Relaxed structures from a DFT study of an interstitial O2 molecule in amorphous In-Zn oxide (In:Zn = 1:2)

They can include metastable forms and reference structures, such as a clean host or a free molecule. Learned potentials proposed many of the starting structures, and made any amorphous part.

A periodic cell (In24O86Zn48, net moment 2 μB), relaxed in r2SCAN:
158
Lattice="12.5277 0 0 0 12.5277 0 0 0 12.5277" pbc="T T T"
O 10.929 12.048 0.009
In 5.366 0.971 0.291
Zn 10.328 2.503 0.292
O 2.259 6.826 0.282
O 8.915 6.557 0.362
Zn 4.052 7.925 0.437
O 5.359 3.296 0.545
O 6.711 8.532 0.715
O 7.365 1.306 0.871
O 9.026 3.837 0.962
O 1.389 12.067 0.976
In 3.129 2.939 1.145
O 3.531 9.837 1.24
O 8.373 11.277 1.228
Zn 5.11 5.458 1.4
Zn 12.056 0.087 1.463
O 12.374 7.756 1.622
In 1.414 9.938 1.564
O 11.154 7.7 1.676
Zn 10.146 10.369 1.656
In 7.133 3.251 1.818
O 11.205 1.768 1.878
O 0.173 5.149 1.865
O 4.164 1.165 2.082
Zn 12.523 3.222 2.051
Zn 8.907 5.595 2.087
O 3.567 4.616 2.273
O 6.893 5.383 2.269
In 2.192 6.29 2.348
O 4.34 7.168 2.335
Zn 7.674 8.621 2.348
Zn 2.438 0.347 2.362
O 1.592 2.195 2.433
O 12.037 10.749 2.433
In 7.984 0.284 2.621
O 1.965 8.441 2.994
Zn 3.96 8.928 3.098
O 9.304 9.312 3.113
O 8.433 2.307 3.341
O 6.202 12.261 3.39
O 5.822 3.114 3.619
Zn 5.854 6.486 3.633
O 9.747 12.373 3.598
O 9.943 5.852 3.656
O 6.624 8.207 3.843
Zn 10.286 7.877 3.945
In 12.074 5.397 3.99
In 4.947 1.272 4.131
In 10.402 1.873 4.114
O 12.025 3.253 4.06
Zn 4.11 4.131 4.084
O 1.808 12.441 4.146
O 1.674 5.489 4.224
In 12.32 11.303 4.431
Zn 9.23 10.777 4.524
In 1.129 1.948 4.6
O 12.052 7.513 4.571
Zn 5.814 10.898 4.66
Zn 1.258 8.399 4.781
O 4.292 9.684 4.845
O 3.293 2.536 4.967
In 7.481 3.155 5.021
O 4.583 5.8 5.073
O 11.849 0.672 5.237
O 7.383 5.223 5.382
Zn 7.598 8.591 5.425
O 1.097 10.152 5.515
O 7.555 10.601 5.538
O 4.595 12.306 5.572
O 9.321 7.792 5.658
O 10.73 10.514 5.747
In 2.815 11.258 5.722
O 9.467 3.096 5.846
Zn 2.671 5.819 5.83
In 9.356 5.651 5.893
O 11.424 5.329 6.107
O 6.33 1.896 6.181
O 1.686 7.363 6.46
O 0.911 2.588 6.636
In 5.953 6.127 6.631
Zn 12.297 7.036 6.555
Zn 4.789 8.953 6.71
Zn 10.187 9.008 6.882
Zn 11.11 12.128 6.87
O 6.511 8.104 6.956
In 2.973 2.623 7.072
Zn 11.933 3.775 7.097
Zn 5.229 0.463 7.231
O 9.4 0.201 7.445
O 2.926 4.703 7.425
O 2.485 0.343 7.492
O 3.377 9.999 7.452
In 7.943 11.325 7.483
Zn 9.42 2.112 7.561
Zn 6.278 2.978 7.818
O 8.865 6.213 7.947
Zn 2.41 8.135 8.041
O 11.511 8.092 7.997
O 0.12 11.679 8.039
O 4.252 7.327 8.127
O 4.602 2.04 8.238
O 6.035 4.869 8.223
O 8.825 9.61 8.179
In 0.622 1.218 8.367
O 11.268 2.296 8.382
O 6.152 11.767 8.354
Zn 7.911 7.883 8.64
O 8.006 2.842 8.723
O 12.189 4.945 8.749
Zn 4.162 5.436 8.825
Zn 12.093 9.857 8.76
In 2.234 11.123 8.775
Zn 1.543 4.822 8.919
Zn 8.04 4.843 9.084
O 1.913 2.777 9.327
In 10.79 6.508 9.317
O 1.346 9.204 9.285
Zn 4.815 8.124 9.802
Zn 11.174 3.504 9.9
O 2.289 6.316 9.913
O 11.002 10.812 10.039
O 9.813 4.799 10.131
Zn 9.318 9.828 10.14
In 3.888 2.175 10.163
O 9.398 7.833 10.249
O 6.665 8.264 10.163
Zn 6.241 12.078 10.209
Zn 7.867 1.982 10.425
O 4.168 4.234 10.372
O 3.06 11.725 10.532
Zn 11.113 0.201 10.639
O 0.415 0.882 10.578
O 6.005 1.484 10.742
O 8.078 11.318 10.785
O 7.338 5.06 10.945
In 1.451 7.932 11.071
O 3.633 8.714 11.146
O 9.557 1.511 11.202
Zn 0.955 2.713 11.161
O 12.012 6.78 11.303
Zn 5.712 4.326 11.47
Zn 3.05 5.449 11.555
Zn 1.836 0.072 11.716
O 11.757 3.487 11.786
In 7.125 7.022 11.785
Zn 11.572 10.288 11.847
Zn 9.105 4.829 11.865
Zn 3.814 10.513 11.893
O 3.309 1.498 12.033
Zn 10.327 7.61 12.018
O 5.531 11.494 12.002
O 5.085 6.274 12.16
O 0.728 9.539 12.192
O 1.873 4.003 12.276
In 7.215 10.251 12.341
Zn 8.974 12.485 12.28
Zn 0.117 5.239 12.416
O 9.917 9.421 12.474

A periodic cell (In24O86Zn48, net moment 2 μB), relaxed in HSE06:
158
Lattice="12.5277 0 0 0 12.5277 0 0 0 12.5277" pbc="T T T"
In 5.349 1.006 0.275
Zn 10.321 2.508 0.29
O 2.251 6.813 0.288
O 8.892 6.573 0.376
Zn 4.027 7.915 0.44
O 5.346 3.336 0.541
O 6.741 8.562 0.709
O 7.304 1.333 0.904
O 9.002 3.837 0.949
O 1.41 12.073 0.97
In 3.126 2.949 1.148
O 3.53 9.844 1.247
O 8.394 11.311 1.225
Zn 5.101 5.442 1.394
Zn 12.071 0.095 1.453
O 12.343 7.772 1.606
In 1.424 9.959 1.557
O 11.169 7.6 1.718
Zn 10.162 10.369 1.673
In 7.115 3.256 1.83
O 11.212 1.772 1.871
O 0.164 5.152 1.871
O 4.163 1.181 2.069
Zn 0.001 3.221 2.065
Zn 8.887 5.572 2.095
O 3.561 4.612 2.288
O 6.871 5.37 2.288
In 2.191 6.285 2.347
O 4.315 7.171 2.341
Zn 7.707 8.614 2.343
Zn 2.438 0.361 2.362
O 1.602 2.203 2.437
O 12.062 10.771 2.444
In 7.979 0.311 2.609
O 1.937 8.447 2.973
Zn 3.924 8.945 3.09
O 9.324 9.318 3.122
O 8.449 2.321 3.322
O 6.214 12.272 3.394
O 5.84 3.084 3.641
Zn 5.808 6.526 3.603
O 9.717 12.391 3.606
O 9.941 5.855 3.658
O 6.655 8.195 3.83
In 12.067 5.389 3.991
Zn 10.273 7.878 3.985
In 4.937 1.262 4.111
In 10.412 1.86 4.113
O 12.036 3.243 4.066
Zn 4.145 4.114 4.084
O 1.66 5.525 4.218
O 1.83 12.456 4.154
In 12.343 11.301 4.434
Zn 9.241 10.788 4.531
In 1.135 1.942 4.602
O 12.041 7.498 4.584
Zn 5.82 10.913 4.667
Zn 1.241 8.388 4.771
O 4.304 9.686 4.839
O 3.299 2.535 4.972
In 7.521 3.094 5.029
O 4.605 5.788 5.075
O 11.861 0.655 5.218
O 7.44 5.139 5.419
Zn 7.575 8.604 5.432
O 1.127 10.157 5.481
O 7.56 10.606 5.548
O 4.593 12.321 5.564
O 9.295 7.797 5.677
O 10.748 10.509 5.742
In 2.831 11.258 5.72
O 9.499 2.984 5.835
Zn 2.677 5.828 5.82
In 9.366 5.678 5.895
O 11.406 5.31 6.095
O 6.363 1.891 6.21
O 1.681 7.362 6.458
O 0.917 2.575 6.633
In 6.008 6.081 6.593
Zn 12.296 7.015 6.559
Zn 4.746 8.903 6.703
O 6.481 8.057 6.932
Zn 10.177 9.013 6.889
Zn 11.118 12.123 6.863
In 2.971 2.625 7.064
Zn 11.918 3.752 7.087
Zn 5.235 0.477 7.226
O 2.911 4.698 7.411
O 3.37 10.018 7.443
O 9.414 0.16 7.492
O 2.485 0.348 7.503
In 7.939 11.32 7.487
Zn 9.424 2.071 7.577
Zn 6.288 2.974 7.836
O 8.867 6.205 7.944
Zn 2.383 8.135 8.048
O 11.505 8.086 7.992
O 4.218 7.35 8.139
O 0.126 11.692 8.054
O 4.588 2.054 8.236
O 6.027 4.869 8.203
O 8.802 9.606 8.174
In 0.641 1.224 8.37
O 11.284 2.285 8.394
O 6.169 11.791 8.355
Zn 7.904 7.873 8.635
O 8.021 2.843 8.737
O 12.174 4.958 8.723
Zn 4.163 5.444 8.781
Zn 12.099 9.854 8.766
In 2.231 11.125 8.767
Zn 1.53 4.832 8.905
Zn 8.052 4.841 9.091
O 1.914 2.792 9.329
In 10.786 6.515 9.319
O 1.344 9.213 9.294
Zn 4.805 8.122 9.809
Zn 11.171 3.526 9.89
O 2.255 6.323 9.916
O 10.994 10.797 10.036
O 9.818 4.819 10.145
O 6.655 8.227 10.144
Zn 9.303 9.824 10.139
In 3.888 2.221 10.154
O 9.397 7.837 10.235
Zn 6.23 12.086 10.213
Zn 7.874 1.981 10.438
O 4.168 4.267 10.356
O 3.043 11.702 10.526
Zn 11.147 0.191 10.614
O 0.435 0.89 10.565
O 6.003 1.496 10.737
O 8.048 11.279 10.813
O 7.331 5.091 10.936
In 1.446 7.931 11.077
O 9.551 1.486 11.217
Zn 0.956 2.721 11.159
O 3.626 8.705 11.156
O 12.01 6.783 11.303
Zn 5.702 4.37 11.465
Zn 3.023 5.45 11.539
Zn 1.849 0.084 11.704
O 11.76 3.486 11.776
In 7.121 7.048 11.785
Zn 11.595 10.274 11.835
Zn 9.078 4.856 11.869
Zn 3.795 10.504 11.888
O 3.317 1.524 12.01
Zn 10.302 7.61 11.998
O 5.499 11.524 12.011
O 5.1 6.294 12.176
O 0.753 9.529 12.202
Zn 9.046 12.411 12.237
O 1.879 3.997 12.286
Zn 0.108 5.233 12.417
In 7.157 10.319 12.408
O 9.983 9.414 12.513
O 10.984 12.046 12.51

A periodic cell (In24O84Zn48), relaxed in r2SCAN:
156
Lattice="12.5277 0 0 0 12.5277 0 0 0 12.5277" pbc="T T T"
O 10.887 11.852 0.056
In 6.832 10.45 0.228
In 5.275 1.017 0.266
Zn 10.257 2.502 0.286
O 2.084 6.856 0.27
Zn 3.952 7.906 0.394
O 5.352 3.27 0.513
O 6.757 8.482 0.571
O 9.006 6.772 0.711
O 11.421 9.042 0.784
O 7.294 1.218 0.897
O 1.283 12.044 0.928
O 8.954 3.839 1.015
In 3.049 2.954 1.134
O 3.342 9.767 1.197
O 8.458 11.152 1.308
Zn 5.09 5.508 1.397
In 1.092 9.777 1.448
Zn 11.993 0.108 1.471
Zn 10.309 10.317 1.755
O 11.119 1.766 1.871
In 7.045 3.199 1.85
O 0.084 5.203 1.883
O 4.028 1.151 2.034
Zn 12.426 3.247 2.041
Zn 7.96 8.185 2.095
Zn 2.277 0.319 2.318
O 3.54 4.614 2.26
O 6.806 5.314 2.343
Zn 8.818 5.482 2.255
In 2.101 6.277 2.336
O 4.204 7.198 2.344
O 1.502 2.211 2.419
In 7.969 0.254 2.649
O 12.075 10.919 2.595
O 1.736 8.39 2.941
Zn 3.726 9.001 3.006
O 9.363 9.212 3.088
O 6.109 12.175 3.216
O 8.382 2.298 3.359
Zn 5.675 6.603 3.611
O 6.766 8.122 3.575
O 5.77 2.999 3.7
O 9.671 12.39 3.706
O 9.912 5.81 3.755
In 4.801 1.174 4.003
In 12.042 5.384 4.041
Zn 10.3 7.824 3.97
O 11.968 3.245 4.053
Zn 4.078 4.096 4.062
In 10.356 1.868 4.172
O 1.638 5.411 4.218
O 1.844 12.503 4.19
Zn 9.28 10.682 4.472
In 1.097 1.997 4.611
Zn 5.819 10.861 4.565
In 12.382 11.349 4.564
O 12.018 7.482 4.661
O 4.266 9.686 4.744
Zn 1.189 8.409 4.788
O 3.259 2.516 4.969
O 4.529 5.779 5.033
In 7.452 3.09 5.08
Zn 7.593 8.547 5.195
O 11.823 0.698 5.316
O 7.37 5.129 5.541
O 7.551 10.569 5.457
O 1.158 10.151 5.578
O 4.683 12.317 5.563
O 9.278 7.779 5.698
In 2.866 11.302 5.716
Zn 2.604 5.763 5.828
O 10.716 10.523 5.797
O 9.465 3.04 5.891
In 9.324 5.646 5.978
O 11.385 5.317 6.161
O 6.605 1.833 6.449
O 1.64 7.331 6.438
In 5.83 6.057 6.635
Zn 4.769 8.95 6.611
O 0.86 2.622 6.662
Zn 12.264 7.001 6.658
O 6.462 8.055 6.706
Zn 10.166 9.003 6.887
Zn 11.034 12.159 6.912
In 2.932 2.585 7.079
Zn 5.337 0.491 7.23
Zn 11.859 3.774 7.163
O 2.397 0.341 7.43
O 2.915 4.674 7.425
O 3.425 10.024 7.421
In 7.904 11.317 7.393
O 9.359 0.183 7.611
Zn 9.328 2.111 7.629
Zn 2.447 8.173 7.929
Zn 6.292 3.014 7.967
O 4.255 7.298 8.027
O 8.898 6.283 8.077
O 11.433 8.092 8.074
O 0.027 11.695 8.117
O 4.584 2.026 8.218
O 8.769 9.598 8.177
O 6.04 4.913 8.311
Zn 7.751 7.898 8.275
In 0.547 1.239 8.39
O 11.201 2.343 8.449
O 6.146 11.703 8.363
In 2.19 11.126 8.716
O 12.138 4.999 8.802
Zn 12.043 9.863 8.791
O 8.033 2.925 8.901
Zn 1.496 4.799 8.917
Zn 4.106 5.423 8.867
Zn 8.021 4.917 9.213
O 1.332 9.189 9.151
O 1.866 2.757 9.341
In 10.746 6.613 9.477
Zn 4.813 8.078 9.746
Zn 11.125 3.593 9.95
O 2.335 6.269 9.884
O 6.675 8.156 9.861
In 3.862 2.131 10.149
Zn 9.106 9.847 10.116
O 10.883 10.704 10.117
Zn 6.152 11.947 10.238
O 9.799 4.927 10.308
O 4.201 4.166 10.369
O 3.025 11.819 10.433
Zn 7.828 1.885 10.492
O 0.321 0.882 10.597
Zn 11.068 0.129 10.696
O 5.971 1.374 10.72
O 9.445 7.989 10.745
In 1.495 7.939 10.972
O 7.886 11.135 11.011
O 7.35 5.269 11.09
O 3.65 8.694 11.064
Zn 0.901 2.709 11.177
O 9.508 1.39 11.28
O 12.08 6.806 11.271
Zn 5.694 4.489 11.504
Zn 3.047 5.446 11.575
In 7.51 7.31 11.552
Zn 1.768 0.05 11.688
O 11.715 3.498 11.834
Zn 11.744 10.221 11.775
O 1.107 9.807 11.869
Zn 3.479 10.484 11.852
O 3.211 1.527 12.018
Zn 9.075 4.946 12.035
O 5.258 11.52 12.05
O 4.847 6.231 12.166
O 1.828 4.032 12.263
Zn 8.958 12.322 12.297
Zn 0.175 5.288 12.429
Zn 10.614 7.596 12.398

A periodic cell (In24O86Zn48, charge -1, net moment 1 μB), relaxed in r2SCAN:
158
Lattice="12.5277 0 0 0 12.5277 0 0 0 12.5277" pbc="T T T"
O 10.939 11.886 0.124
In 5.242 1.045 0.19
Zn 10.281 2.499 0.164
O 1.94 6.683 0.325
O 5.48 3.261 0.466
Zn 4.617 7.792 0.482
O 6.658 8.48 0.539
O 9.094 6.628 0.576
O 1.373 12.383 0.724
O 7.238 1.138 0.839
O 8.985 3.786 0.948
O 11.424 9.095 0.912
O 8.383 11.06 1.148
In 2.85 2.789 1.209
Zn 5.074 5.1 1.31
Zn 12.171 0.25 1.396
In 0.901 9.529 1.745
O 11.106 1.803 1.811
In 7.156 3.134 1.814
Zn 10.301 10.519 1.833
O 5.674 10.904 1.847
O 0.015 5.202 1.902
O 2.971 10.353 1.882
O 4.027 1.074 2.03
Zn 12.337 3.304 2.096
Zn 8.698 5.64 2.226
O 3.486 4.52 2.259
O 6.768 5.245 2.255
O 4.249 7.344 2.329
Zn 7.616 8.729 2.278
Zn 2.514 12.281 2.278
In 2.118 6.23 2.365
In 7.958 0.141 2.521
O 1.345 2.187 2.469
O 12.178 11.033 2.581
O 6.084 10.077 2.8
O 1.778 8.232 3.123
O 9.266 9.389 3.106
Zn 3.655 9.018 3.225
O 8.434 2.222 3.28
Zn 5.67 6.539 3.438
O 9.738 12.244 3.489
O 5.815 3.049 3.742
O 9.801 5.84 3.744
O 7.113 7.655 3.771
O 6.476 0.086 3.864
Zn 10.127 7.876 3.867
In 4.757 1.248 3.994
In 10.387 1.728 3.989
In 11.962 5.456 4.015
O 11.884 3.256 4.146
Zn 4.126 4.119 4.072
O 1.861 12.441 4.146
O 1.594 5.423 4.249
O 11.905 7.53 4.328
In 1.122 1.932 4.549
Zn 9.19 10.757 4.598
In 12.374 11.327 4.59
Zn 5.819 11.011 4.735
O 3.254 2.567 4.932
O 4.3 9.688 4.943
O 4.523 5.824 4.992
Zn 0.977 8.289 4.952
In 7.545 2.882 5.058
O 11.797 0.666 5.306
Zn 7.508 8.61 5.336
O 1.129 10.091 5.577
O 4.555 12.41 5.584
O 7.496 4.889 5.661
O 9.283 7.916 5.698
O 7.529 10.562 5.657
In 2.835 11.268 5.696
Zn 2.574 5.795 5.828
O 10.702 10.559 5.817
O 9.59 2.694 5.854
In 9.292 5.848 5.953
O 11.293 5.295 6.127
Zn 11.458 3.372 6.447
O 0.809 2.695 6.528
In 5.944 5.972 6.491
O 1.524 7.28 6.59
O 6.837 1.808 6.651
O 6.398 7.985 6.811
Zn 4.699 8.933 6.787
Zn 10.231 9.014 6.928
Zn 10.959 12.17 6.931
In 2.863 2.663 7.023
Zn 5.384 0.574 7.162
Zn 12.362 6.536 7.173
O 2.236 0.464 7.294
O 2.927 4.753 7.429
O 3.305 10.096 7.476
Zn 9.16 2.014 7.68
In 7.822 11.278 7.656
O 9.34 0.095 7.824
Zn 6.275 3.094 8.023
Zn 2.322 8.29 8.012
O 4.555 2.109 8.101
O 8.842 6.377 8.069
O 11.484 8.137 8.127
O 12.5 11.716 8.128
O 8.797 9.556 8.25
In 0.46 1.352 8.282
O 11.149 2.442 8.299
O 6.002 5.005 8.281
O 4.144 7.523 8.252
O 5.933 11.653 8.323
Zn 7.664 7.927 8.397
In 2.094 11.303 8.648
O 12.203 5.332 8.775
Zn 1.516 4.853 8.938
Zn 4.115 5.565 8.857
Zn 12.081 9.872 8.855
O 8.002 2.944 8.992
Zn 8.066 4.946 9.18
O 1.791 2.857 9.277
O 1.392 9.334 9.378
In 10.739 6.777 9.603
Zn 11.176 3.766 9.7
In 3.777 2.17 10.039
O 2.353 6.307 9.988
Zn 4.762 8.177 9.952
O 6.646 8.231 10.03
O 3.183 12.359 10.037
Zn 5.232 12.004 10.051
O 9.827 5.011 10.223
Zn 9.207 9.891 10.164
O 4.19 4.189 10.297
O 11.013 10.674 10.256
O 0.35 0.895 10.483
Zn 7.768 1.701 10.466
O 5.875 1.332 10.633
Zn 11.118 0.128 10.703
O 9.478 8.07 10.828
O 7.929 11.177 10.871
O 7.381 5.277 11.044
Zn 0.812 2.724 11.126
In 1.57 7.939 11.143
O 9.51 1.32 11.229
O 12.094 6.923 11.349
Zn 5.747 4.42 11.363
Zn 1.954 0.172 11.525
O 3.782 8.728 11.496
Zn 3.029 5.359 11.625
In 7.617 7.278 11.615
O 11.66 3.566 11.66
Zn 11.917 10.307 11.928
O 4.957 11.477 11.948
O 3.289 1.643 11.996
Zn 9.15 4.885 11.973
O 4.833 6.056 12.191
O 1.278 9.779 12.175
Zn 8.998 12.23 12.216
O 1.776 3.949 12.282
In 6.734 10.455 12.407
Zn 0.22 5.339 12.456
Zn 10.645 7.638 12.518
Zn 3.301 10.385 12.465

A periodic cell (In24O86Zn48, charge -1, net moment 1 μB), relaxed in HSE06:
158
Lattice="12.5277 0 0 0 12.5277 0 0 0 12.5277" pbc="T T T"
O 10.937 11.882 0.128
In 5.242 1.061 0.191
Zn 10.283 2.511 0.161
O 1.926 6.669 0.33
O 5.51 3.262 0.455
Zn 4.642 7.776 0.494
O 6.678 8.489 0.523
O 9.086 6.645 0.571
O 1.376 12.397 0.72
O 7.219 1.137 0.864
O 8.972 3.792 0.924
O 11.424 9.102 0.916
In 2.837 2.779 1.216
O 8.365 11.073 1.171
Zn 5.072 5.064 1.318
Zn 12.169 0.249 1.394
In 0.894 9.547 1.735
O 11.111 1.813 1.809
In 7.164 3.131 1.811
Zn 10.304 10.53 1.839
O 0.013 5.205 1.925
O 2.942 10.356 1.888
O 5.659 10.842 1.881
O 4.027 1.085 2.031
Zn 12.345 3.304 2.122
Zn 8.701 5.631 2.219
O 3.477 4.504 2.26
O 6.767 5.229 2.26
O 4.23 7.347 2.341
Zn 7.655 8.714 2.266
Zn 2.506 12.292 2.281
In 2.117 6.222 2.361
In 7.948 0.152 2.534
O 1.353 2.187 2.487
O 12.186 11.038 2.59
O 6.159 10.091 2.815
O 1.723 8.219 3.095
O 9.3 9.377 3.108
Zn 3.605 9.014 3.226
O 8.44 2.229 3.274
Zn 5.667 6.547 3.427
O 9.723 12.253 3.486
O 5.821 3.037 3.74
O 9.825 5.848 3.726
O 7.121 7.647 3.75
O 6.463 0.097 3.858
Zn 10.155 7.872 3.891
In 4.757 1.254 3.992
In 10.389 1.72 3.981
In 11.972 5.448 4.035
Zn 4.135 4.109 4.071
O 11.888 3.245 4.157
O 1.599 5.444 4.246
O 1.865 12.448 4.157
O 11.887 7.488 4.498
In 1.128 1.92 4.557
Zn 9.206 10.75 4.593
In 12.384 11.33 4.59
Zn 5.816 11.02 4.74
O 3.257 2.564 4.943
O 4.287 9.691 4.931
In 7.551 2.867 5.048
O 4.542 5.808 4.998
Zn 0.994 8.285 4.955
O 11.799 0.658 5.286
Zn 7.494 8.602 5.322
O 1.146 10.098 5.54
O 7.532 4.873 5.63
O 7.53 10.557 5.645
O 4.544 12.416 5.575
O 9.262 7.911 5.698
In 2.84 11.268 5.694
O 9.586 2.646 5.84
Zn 2.584 5.802 5.83
O 10.715 10.556 5.813
In 9.303 5.853 5.939
O 11.272 5.255 6.133
Zn 11.456 3.335 6.433
O 0.818 2.666 6.53
In 5.993 5.948 6.455
O 6.805 1.823 6.627
O 1.532 7.276 6.604
O 6.374 7.962 6.784
Zn 4.669 8.907 6.771
Zn 10.214 9.009 6.922
Zn 10.965 12.165 6.927
In 2.863 2.658 7.024
Zn 12.33 6.556 7.13
Zn 5.367 0.578 7.16
O 2.243 0.466 7.317
O 2.912 4.74 7.426
O 3.295 10.103 7.465
In 7.816 11.276 7.63
Zn 9.169 2.001 7.676
O 9.329 0.081 7.8
Zn 6.269 3.085 8.018
O 8.81 6.366 8.033
Zn 2.314 8.28 8.037
O 4.538 2.109 8.116
O 11.468 8.146 8.133
O 12.512 11.728 8.13
O 5.988 4.996 8.237
O 8.775 9.564 8.238
In 0.476 1.353 8.297
O 11.163 2.431 8.3
O 4.137 7.537 8.274
O 5.957 11.681 8.331
Zn 7.65 7.923 8.372
In 2.104 11.302 8.646
O 12.202 5.357 8.764
Zn 4.12 5.564 8.826
Zn 1.512 4.871 8.926
Zn 12.094 9.878 8.864
O 8.002 2.94 8.981
Zn 8.071 4.948 9.168
O 1.789 2.862 9.289
O 1.397 9.344 9.392
In 10.768 6.785 9.614
Zn 11.174 3.791 9.679
In 3.776 2.196 10.047
O 2.342 6.319 9.998
Zn 4.767 8.191 9.966
O 6.65 8.225 10.019
O 3.18 12.336 10.049
Zn 9.205 9.893 10.145
Zn 5.229 12.026 10.06
O 9.828 5.036 10.21
O 4.199 4.204 10.287
O 11.012 10.679 10.256
O 0.344 0.906 10.485
Zn 7.77 1.706 10.459
O 5.872 1.345 10.643
Zn 11.115 0.131 10.706
O 9.492 8.072 10.816
O 7.932 11.154 10.903
O 7.377 5.311 11.025
Zn 0.802 2.742 11.124
O 9.501 1.311 11.241
In 1.576 7.936 11.161
Zn 5.749 4.444 11.365
O 12.098 6.932 11.357
Zn 1.946 0.201 11.519
O 3.79 8.725 11.521
O 11.654 3.583 11.647
Zn 3.024 5.357 11.62
In 7.637 7.303 11.594
Zn 11.912 10.306 11.929
O 3.299 1.658 11.993
Zn 9.134 4.912 11.961
O 4.972 11.487 11.971
O 4.818 6.038 12.216
O 1.274 9.769 12.178
Zn 9.001 12.215 12.224
O 1.78 3.939 12.297
In 6.733 10.468 12.432
Zn 0.228 5.341 12.473
Zn 10.645 7.648 12.516
Zn 3.308 10.38 12.477

A periodic cell (In24O86Zn48, charge -2), relaxed in r2SCAN:
158
Lattice="12.5277 0 0 0 12.5277 0 0 0 12.5277" pbc="T T T"
In 6.74 10.535 0.009
O 11.023 11.941 0.042
Zn 10.286 2.491 0.144
In 5.235 1.022 0.195
O 1.925 6.681 0.328
O 5.496 3.255 0.452
Zn 4.645 7.8 0.47
O 9.101 6.627 0.574
O 6.633 8.52 0.571
O 1.396 12.406 0.726
O 7.233 1.116 0.832
O 8.992 3.779 0.92
O 11.436 9.1 0.919
O 8.542 11.039 1.126
In 2.84 2.788 1.208
Zn 5.075 5.078 1.301
Zn 12.182 0.247 1.382
In 0.931 9.54 1.747
O 11.114 1.798 1.795
In 7.174 3.115 1.796
O 0.003 5.191 1.895
O 2.999 10.382 1.852
Zn 10.305 10.472 1.89
O 5.957 11.278 1.892
O 4.03 1.094 2.043
Zn 12.332 3.298 2.098
O 6.77 5.234 2.239
Zn 8.688 5.649 2.223
O 3.479 4.521 2.251
O 4.261 7.331 2.313
Zn 2.533 12.287 2.277
In 2.155 6.275 2.372
Zn 7.465 8.84 2.402
In 7.819 0.022 2.52
O 1.344 2.187 2.478
O 12.172 11.032 2.579
O 5.97 10.149 2.855
O 1.847 8.277 3.121
Zn 3.835 9.106 3.147
O 8.438 2.237 3.242
O 9.216 9.377 3.157
Zn 5.659 6.504 3.426
O 9.673 12.236 3.475
O 5.795 3.054 3.741
O 9.794 5.833 3.74
O 7.084 7.621 3.822
In 10.36 1.697 3.941
Zn 10.11 7.866 3.875
In 4.767 1.236 3.998
In 11.96 5.455 3.995
O 6.624 0.273 4.144
O 11.866 3.241 4.141
Zn 4.108 4.101 4.064
O 1.854 12.411 4.141
O 1.594 5.451 4.237
O 11.916 7.541 4.254
In 1.108 1.904 4.551
Zn 9.175 10.774 4.619
In 12.373 11.304 4.595
Zn 5.862 11.036 4.705
O 3.24 2.552 4.93
Zn 0.998 8.273 4.915
In 7.521 2.75 5.039
O 4.516 5.801 4.989
O 4.311 9.665 4.977
O 11.788 0.65 5.282
Zn 7.511 8.595 5.37
O 1.112 10.068 5.599
O 4.529 12.395 5.576
O 7.508 4.792 5.667
O 9.288 7.881 5.712
O 7.531 10.535 5.69
In 2.844 11.212 5.672
O 9.584 2.631 5.841
Zn 2.575 5.8 5.823
O 10.693 10.554 5.829
In 9.278 5.806 5.939
O 11.291 5.283 6.107
Zn 11.43 3.341 6.402
O 0.795 2.7 6.515
In 5.977 5.927 6.451
O 1.509 7.278 6.581
O 6.88 1.788 6.734
O 6.393 7.939 6.828
Zn 4.694 8.904 6.787
Zn 10.209 9.007 6.937
Zn 10.95 12.18 6.924
In 2.854 2.661 7.019
Zn 5.387 0.565 7.142
Zn 12.349 6.526 7.163
O 2.214 0.479 7.289
O 2.919 4.755 7.422
O 3.297 10.096 7.485
Zn 9.117 2.002 7.678
In 7.82 11.273 7.67
O 9.343 0.084 7.852
Zn 2.3 8.308 7.996
O 4.552 2.105 8.085
Zn 6.272 3.098 8.051
O 8.839 6.355 8.057
O 11.479 8.129 8.121
O 12.484 11.722 8.131
In 0.453 1.365 8.271
O 11.136 2.441 8.286
O 5.991 5.01 8.271
O 4.115 7.535 8.259
O 8.781 9.54 8.266
O 5.923 11.642 8.313
Zn 7.658 7.897 8.404
In 2.083 11.318 8.635
O 12.198 5.336 8.771
Zn 4.114 5.573 8.844
Zn 12.068 9.869 8.848
Zn 1.512 4.857 8.932
O 8.001 2.955 9.024
Zn 8.064 4.952 9.193
O 1.797 2.868 9.266
O 1.378 9.341 9.377
In 10.74 6.783 9.608
Zn 11.166 3.764 9.686
In 3.786 2.161 10.033
O 2.346 6.299 9.994
Zn 4.76 8.182 9.95
O 6.639 8.199 10.029
Zn 5.25 11.981 10.048
O 3.181 12.371 10.023
O 9.831 5.018 10.222
Zn 9.169 9.897 10.187
O 10.993 10.652 10.245
O 4.199 4.185 10.286
O 0.369 0.901 10.456
Zn 7.76 1.691 10.484
O 5.867 1.325 10.627
Zn 11.137 0.124 10.653
O 9.475 8.073 10.835
O 7.898 11.177 10.911
Zn 0.817 2.729 11.111
O 7.379 5.312 11.051
In 1.573 7.944 11.142
O 9.513 1.319 11.209
O 12.093 6.93 11.35
Zn 5.755 4.429 11.354
Zn 1.957 0.173 11.518
O 3.764 8.713 11.489
O 11.665 3.562 11.641
Zn 3.029 5.356 11.623
In 7.612 7.317 11.652
Zn 11.914 10.309 11.925
O 4.943 11.466 11.918
O 3.294 1.646 11.997
Zn 9.147 4.9 11.968
O 4.824 6.05 12.191
O 1.28 9.786 12.175
Zn 9.062 12.221 12.206
O 1.778 3.947 12.276
Zn 3.318 10.392 12.443
Zn 0.226 5.345 12.461
Zn 10.646 7.649 12.524
